Relaxed structures: Ni(111) on Al-ended LiAlO2(101) (γ-LiAlO2 structure)

The metal film is strained to fit the substrate, and the learned potential PET-MAD placed it. DFT then relaxed the substrate's upper half and the film's two nearest planes, with the rest of the film rigid.

The interface (12 Al, 12 Li, 32 Ni and 24 O atoms), relaxed in r2SCAN+rVV10:
80
Lattice="0 -5.1427 0 8.0807 0 0 0 0 30.2344" pbc="T T F"
Li 1.503 -2.562 5.5
O 0.414 -3.87 6.081
Li 0.271 -0.589 6.254
O 2.056 -1.148 6.477
Li 2.047 -4.483 6.793
Li 5.678 -0.898 7.146
O 5.776 -4.098 7.212
Al 7.399 -3.447 7.369
O 7.33 -1.665 7.586
O 3.009 -3.438 7.983
Al 2.741 -1.69 7.976
Al 4.511 -4.228 8.41
O 4.24 -0.852 8.418
O 8.052 -4.273 8.824
Al 8.032 -0.891 9.026
O 1.565 -1.52 9.306
Li 1.597 -3.51 9.478
O 5.033 -3.651 9.987
Li 5.18 -1.602 9.969
Li 6.842 -4.16 10.406
O 6.989 -1.081 10.438
Li 2.348 -0.959 10.96
O 2.381 -4.075 11.124
Al 4.003 -3.472 11.402
O 4 -1.715 11.605
O 7.729 -3.431 11.976
Al 7.538 -1.676 11.995
Al 1.146 -4.245 12.375
O 0.95 -0.857 12.418
O 4.698 -4.284 12.789
Al 4.709 -0.89 12.974
O 6.333 -1.482 13.282
Li 6.307 -3.515 13.523
O 1.704 -3.634 13.923
Li 1.925 -1.631 13.855
Li 3.486 -4.219 14.436
O 3.682 -1.086 14.4
Li 7.118 -0.934 14.954
O 7.183 -4.08 15.243
Al 0.708 -3.406 15.355
O 0.717 -1.648 15.495
O 4.567 -3.449 15.769
Al 4.287 -1.75 15.895
Al 5.919 -4.282 16.477
O 5.725 -0.914 16.465
O 1.53 -4.198 16.675
Al 1.413 -0.79 16.821
O 3.081 -1.364 17.15
Ni 5.54 -1.281 18.568
Ni 1.422 -3.907 18.662
Ni 3.469 -2.608 18.724
Ni 3.48 -0.052 18.735
Ni 5.511 -3.875 18.844
Ni 7.485 -2.614 18.782
Ni 7.518 -0.047 18.811
Ni 1.386 -1.394 19.021
Ni 4.037 -3.905 20.725
Ni 4.022 -1.332 20.744
Ni 8.064 -3.891 20.764
Ni 2.032 -2.673 20.819
Ni 6.047 -2.577 20.759
Ni 8.062 -1.329 20.832
Ni 6.048 -0.061 20.766
Ni 2.02 -0.011 20.798
Ni 2.611 -3.902 22.772
Ni 6.651 -3.902 22.772
Ni 0.59 -2.617 22.772
Ni 4.631 -2.617 22.772
Ni 2.611 -1.331 22.772
Ni 6.651 -1.331 22.772
Ni 0.59 -0.045 22.772
Ni 4.631 -0.045 22.772
Ni 1.264 -3.902 24.774
Ni 5.304 -3.902 24.774
Ni 3.284 -2.617 24.774
Ni 7.324 -2.617 24.774
Ni 1.264 -1.331 24.774
Ni 5.304 -1.331 24.774
Ni 3.284 -0.045 24.774
Ni 7.324 -0.045 24.774

The substrate's slab alone (12 Al, 12 Li and 24 O atoms), relaxed in r2SCAN+rVV10:
48
Lattice="0 -5.1427 0 8.0807 0 0 0 0 30.2344" pbc="T T F"
Li 1.503 -2.562 5.5
O 0.414 -3.87 6.081
Li 0.271 -0.589 6.254
O 2.056 -1.148 6.477
Li 2.047 -4.483 6.793
Li 5.678 -0.898 7.146
O 5.776 -4.098 7.212
Al 7.399 -3.447 7.369
O 7.33 -1.665 7.586
O 3.009 -3.438 7.983
Al 2.741 -1.69 7.976
Al 4.511 -4.228 8.41
O 4.24 -0.852 8.418
O 8.052 -4.273 8.824
Al 8.032 -0.891 9.026
O 1.565 -1.52 9.306
Li 1.597 -3.51 9.478
O 5.033 -3.651 9.987
Li 5.18 -1.602 9.969
Li 6.842 -4.16 10.406
O 6.989 -1.081 10.438
Li 2.348 -0.959 10.96
O 2.381 -4.075 11.124
Al 4.003 -3.472 11.402
O 3.991 -1.72 11.628
O 7.775 -3.423 11.932
Al 7.569 -1.668 11.979
Al 1.169 -4.248 12.402
O 0.972 -0.861 12.439
O 4.702 -4.294 12.793
Al 4.706 -0.909 13.013
O 6.343 -1.498 13.234
Li 6.368 -3.509 13.31
Li 1.958 -1.657 13.902
O 1.732 -3.661 13.962
Li 3.499 -4.171 14.425
O 3.714 -1.074 14.467
Li 7.186 -1.116 14.923
O 7.162 -3.975 14.966
Al 0.707 -3.452 15.398
O 0.771 -1.703 15.573
O 4.5 -3.42 15.882
Al 5.862 -4.381 15.99
Al 4.284 -1.697 16.065
O 5.839 -0.898 16.304
Al 1.645 -0.753 16.727
O 1.106 -4.308 16.828
O 3.117 -1.322 17.26

The substrate's slab alone (12 Al, 12 Li and 24 O atoms), relaxed in r2SCAN+rVV10:
48
Lattice="0 -5.1427 0 8.0807 0 0 0 0 30.2344" pbc="T T F"
Li 1.503 -2.562 5.5
O 0.414 -3.87 6.081
Li 0.271 -0.589 6.254
O 2.056 -1.148 6.477
Li 2.047 -4.483 6.793
Li 5.678 -0.898 7.146
O 5.776 -4.098 7.212
Al 7.399 -3.447 7.369
O 7.33 -1.665 7.586
O 3.009 -3.438 7.983
Al 2.741 -1.69 7.976
Al 4.511 -4.228 8.41
O 4.24 -0.852 8.418
O 8.052 -4.273 8.824
Al 8.032 -0.891 9.026
O 1.565 -1.52 9.306
Li 1.597 -3.51 9.478
O 5.033 -3.651 9.987
Li 5.18 -1.602 9.969
Li 6.842 -4.16 10.406
O 6.989 -1.081 10.438
Li 2.348 -0.959 10.96
O 2.381 -4.075 11.124
Al 4.003 -3.472 11.402
O 3.99 -1.72 11.621
O 7.775 -3.423 11.936
Al 7.569 -1.664 11.98
Al 1.17 -4.252 12.404
O 0.979 -0.864 12.426
O 4.696 -4.294 12.797
Al 4.698 -0.911 13.009
O 6.336 -1.492 13.226
Li 6.371 -3.526 13.283
Li 1.936 -1.641 13.913
O 1.721 -3.681 13.975
Li 3.493 -4.178 14.426
O 3.705 -1.086 14.46
O 7.117 -3.696 15.026
Li 7.044 -1.596 15.017
Al 0.731 -3.441 15.425
O 0.801 -1.691 15.58
O 4.474 -3.432 15.897
Al 5.866 -4.376 15.96
Al 4.266 -1.702 16.061
O 5.831 -0.893 16.265
Al 1.644 -0.741 16.745
O 1.067 -4.312 16.853
O 3.125 -1.293 17.269

The strained film alone (32 Ni atoms), relaxed in r2SCAN+rVV10:
32
Lattice="0 -5.1427 0 8.0807 0 0 0 0 30.2344" pbc="T T F"
Ni 2.216 -5.036 19.382
Ni 6.257 -5.036 19.382
Ni 0.196 -3.75 19.382
Ni 4.236 -3.75 19.382
Ni 2.216 -2.464 19.382
Ni 6.257 -2.464 19.382
Ni 0.196 -1.179 19.382
Ni 4.236 -1.179 19.382
Ni 0.808 -5.036 21.362
Ni 4.849 -5.036 21.362
Ni 2.829 -3.751 21.362
Ni 6.869 -3.751 21.362
Ni 0.808 -2.465 21.362
Ni 4.849 -2.465 21.362
Ni 2.829 -1.179 21.362
Ni 6.869 -1.179 21.362
Ni 3.44 -5.038 23.347
Ni 7.48 -5.038 23.347
Ni 1.419 -3.752 23.347
Ni 5.46 -3.752 23.347
Ni 3.44 -2.467 23.347
Ni 7.48 -2.467 23.347
Ni 1.419 -1.181 23.347
Ni 5.46 -1.181 23.347
Ni 2.093 -5.038 25.349
Ni 6.133 -5.038 25.349
Ni 0.073 -3.752 25.349
Ni 4.113 -3.752 25.349
Ni 2.093 -2.467 25.349
Ni 6.133 -2.467 25.349
Ni 0.073 -1.181 25.349
Ni 4.113 -1.181 25.349
